Relaxed surfaces of ThCoAlH2 (P63/mmc)

Miller indices refer to the conventional cell with roughly a = 4.2 Å, c = 7.9 Å. A slab's termination, or an adsorbate's site, needn't be the most stable one. Unless it was free, the lattice is the bulk crystal's, which may come from another functional.

A (0001) slab (4 Al, 4 Co, 8 H and 4 Th atoms, net moment 3.8 μB), relaxed in r2SCAN with the first 7 atoms held:
20
Lattice="4.2546 0 0 -2.1273 3.6846 0 0 0 30.3892" pbc="T T F"
H 0 2.456 13.508
Th 0 0 13.95
H 2.127 1.228 14.392
Co 2.127 1.228 15.997
Al 0 2.456 15.997
H 2.127 1.228 17.601
Th 0 0 18.043
Al 0 2.456 7.707
Co 2.127 1.228 8.109
H 2.127 1.228 9.769
Th 0 0 9.857
H 0 2.456 10.369
Al 2.127 1.228 11.897
Co 0 2.456 11.93
H 0 2.456 18.495
Al 2.127 1.228 20.08
Co 0 2.456 20.122
H 0 2.456 21.749
Th 0 0 21.886
H 2.127 1.228 22.167

A (0001) slab (8 Al, 8 Co, 16 H and 8 Th atoms, net moment 7.3 μB), relaxed in r2SCAN with the first 18 atoms held:
40
Lattice="4.2546 0 0 0 7.3692 0 0 0 31.9935" pbc="T T F"
Th 0 0 12.346
Th 2.127 3.685 12.346
H 2.127 1.228 12.788
H 0 4.913 12.788
Co 2.127 1.228 14.392
Al 0 2.456 14.392
Co 0 4.913 14.392
Al 2.127 6.141 14.392
H 2.127 1.228 15.997
H 0 4.913 15.997
Th 0 0 16.439
Th 2.127 3.685 16.439
H 0 2.456 16.882
H 2.127 6.141 16.882
Al 2.127 1.228 18.486
Co 0 2.456 18.486
Al 0 4.913 18.486
Co 2.127 6.141 18.486
H 2.127 1.222 7.995
Th 0 0.058 8.482
H 0 2.483 8.537
Th 2.127 3.633 8.512
H 2.127 6.122 8.581
Co 0 2.46 10.178
Co 2.127 6.132 10.209
Al 2.127 1.211 10.328
Al 0 4.928 10.298
H 0 2.462 11.831
H 2.127 6.134 11.854
H 0 2.459 20.041
H 2.127 6.149 20.032
Th 0 0.033 20.539
Th 2.127 3.657 20.514
H 2.127 1.202 20.656
H 0 4.998 20.723
Co 2.127 1.174 22.343
Co 0 4.866 22.294
Al 0 2.564 22.714
Al 2.127 6.005 22.711
H 0 4.204 23.707

A (10-12) slab (8 Al, 8 Co, 16 H and 8 Th atoms, net moment 1.2 μB), relaxed in r2SCAN:
40
Lattice="4.2546 0 0 0 11.0149 0 0 0 26.2533" pbc="T T F"
H 0 4.381 8.199
H 2.127 10.191 8.353
Al 0 1.166 8.563
Th 2.127 3.586 9.127
Th 0 9.086 9.25
Al 0 5.836 9.303
Co 2.127 0.351 9.364
Co 2.127 6.89 9.463
H 2.127 8.407 9.949
H 0 3.036 10.15
H 2.127 1.549 10.435
Co 0 4.175 11.286
Al 2.127 9.85 11.338
H 0 7.909 11.372
Th 0 1.171 11.754
Th 2.127 6.632 11.818
Al 2.127 3.44 12.219
H 0 5.453 12.252
Co 0 9.139 12.275
H 2.127 0.578 12.873
H 0 10.281 13.381
Co 2.127 1.72 13.978
H 2.127 5.406 14.001
Al 0 7.419 14.035
Th 0 4.227 14.436
Th 2.127 9.688 14.499
Al 0 1.009 14.915
H 2.127 2.95 14.881
Co 2.127 6.684 14.968
H 0 9.31 15.818
H 2.127 7.823 16.103
H 0 2.452 16.304
Co 0 3.969 16.79
Co 0 10.508 16.889
Th 2.127 1.773 17.004
Al 2.127 5.023 16.951
Th 0 7.273 17.126
Al 2.127 9.693 17.691
H 0 0.668 17.9
H 2.127 6.478 18.055

A (10-13) slab (10 Al, 10 Co, 20 H and 10 Th atoms, net moment 2.3 μB), relaxed in r2SCAN with the first 16 atoms held:
50
Lattice="4.2546 0 0 2.1273 13.7553 0 0 0 26.4021" pbc="T T F"
Al 4.255 5.628 11.282
H 2.127 1.186 11.475
Co 2.127 4.641 12.013
Th 2.127 7.833 12.196
Co 2.127 11.026 12.379
H 4.255 0.726 12.917
Al 4.255 10.039 13.11
H 2.127 5.596 13.302
H 4.255 7.11 13.282
Th 4.255 13.231 13.292
Al 2.127 2.667 13.475
H 2.127 11.98 13.668
Co 4.255 1.68 14.206
Th 4.255 4.872 14.389
Co 4.255 8.065 14.572
H 4.255 11.52 15.11
Th 4.255 0.093 8.162
Co 4.255 3.17 8.517
H 4.255 6.657 8.451
Al 2.127 2.242 8.595
H 4.255 12.913 8.784
Th 2.127 5.378 9.09
Al 2.127 8.54 9.08
H 2.127 11.757 9.346
H 4.255 4.415 9.586
Co 4.255 7.561 9.705
Co 2.127 0.217 10.063
Th 4.255 10.809 10.092
H 2.127 3.683 10.808
Al 2.127 12.929 10.948
H 4.255 8.522 11.023
Th 4.255 2.451 11.111
H 2.127 10.082 11.093
Al 2.127 7.086 15.274
H 4.256 2.683 15.491
Th 2.127 10.3 15.46
H 2.128 4.292 15.621
H 4.255 9.093 15.714
Al 2.128 13.549 16.005
Co 4.255 12.588 16.219
Th 2.128 2.019 16.508
Co 2.128 5.27 16.922
H 2.127 8.39 16.971
H 4.255 1.203 17.217
H 4.261 13.515 17.432
Al 4.255 4.328 17.511
Th 4.254 7.489 17.474
Al 4.254 10.899 17.875
Co 2.127 9.677 17.972
H 2.127 6.22 18.143

A (11-24) slab (16 Al, 16 Co, 32 H and 16 Th atoms, net moment 10.1 μB), relaxed in r2SCAN:
80
Lattice="7.3692 0 0 0 11.808 0 0 0 28.2565" pbc="T T F"
H 1.613 1.392 8.538
H 5.756 7.297 8.538
Al 6.017 2.742 8.985
Al 1.352 8.646 8.985
H 4.786 0.093 9.238
Th 0.054 5.737 9.242
H 2.583 5.997 9.238
Th 7.315 11.641 9.242
Co 0.993 2.666 9.275
Co 6.376 8.57 9.275
H 1.206 3.933 10.24
H 6.164 9.837 10.24
Al 2.577 1.212 10.3
Al 4.792 7.116 10.3
Co 4.964 1.108 10.394
Co 2.406 7.012 10.394
Th 3.624 4.182 10.616
Th 3.745 10.086 10.616
H 6.062 4.386 10.694
H 1.307 10.29 10.694
H 4.96 2.244 11.521
H 2.41 8.148 11.521
Co 6.111 5.551 11.767
Co 1.259 11.455 11.767
Th 0.048 2.619 11.917
Th 7.321 8.523 11.917
Al 1.215 5.582 12.006
Al 6.154 11.486 12.006
H 2.472 2.886 12.263
H 4.898 8.79 12.263
H 1.261 0.715 12.992
H 6.108 6.619 12.992
Th 3.697 1.081 13.38
Co 2.501 4.029 13.386
Al 4.957 4.039 13.403
Th 3.672 6.985 13.38
Al 2.413 9.943 13.403
Co 4.869 9.933 13.386
H 6.164 1.363 13.683
H 1.205 7.267 13.683
H 2.479 5.162 14.573
H 4.89 11.066 14.573
Al 1.272 2.486 14.854
Co 6.185 2.496 14.871
Th 0.012 5.444 14.877
Co 1.184 8.4 14.871
Al 6.097 8.39 14.854
Th 7.357 11.348 14.877
H 4.946 5.81 15.264
H 2.423 11.714 15.264
H 6.156 3.639 15.994
H 1.213 9.543 15.994
Al 4.899 0.943 16.251
Th 3.732 3.906 16.34
Al 2.47 6.847 16.251
Th 3.637 9.81 16.34
Co 2.426 0.974 16.49
Co 4.943 6.878 16.49
H 1.275 4.281 16.736
H 6.094 10.185 16.736
H 2.377 2.139 17.563
Th 7.309 2.343 17.64
H 4.992 8.043 17.563
Th 0.06 8.247 17.64
Co 1.279 5.417 17.863
Co 6.09 11.321 17.863
H 4.89 2.592 18.017
Al 6.262 5.313 17.956
H 2.479 8.496 18.017
Al 1.108 11.217 17.956
H 6.268 0.528 19.019
Th 3.738 0.788 19.014
Co 4.678 3.859 18.982
H 1.101 6.432 19.019
Th 3.631 6.692 19.014
Co 2.691 9.763 18.982
Al 2.332 3.783 19.272
Al 5.037 9.687 19.272
H 5.298 5.133 19.718
H 2.071 11.037 19.718
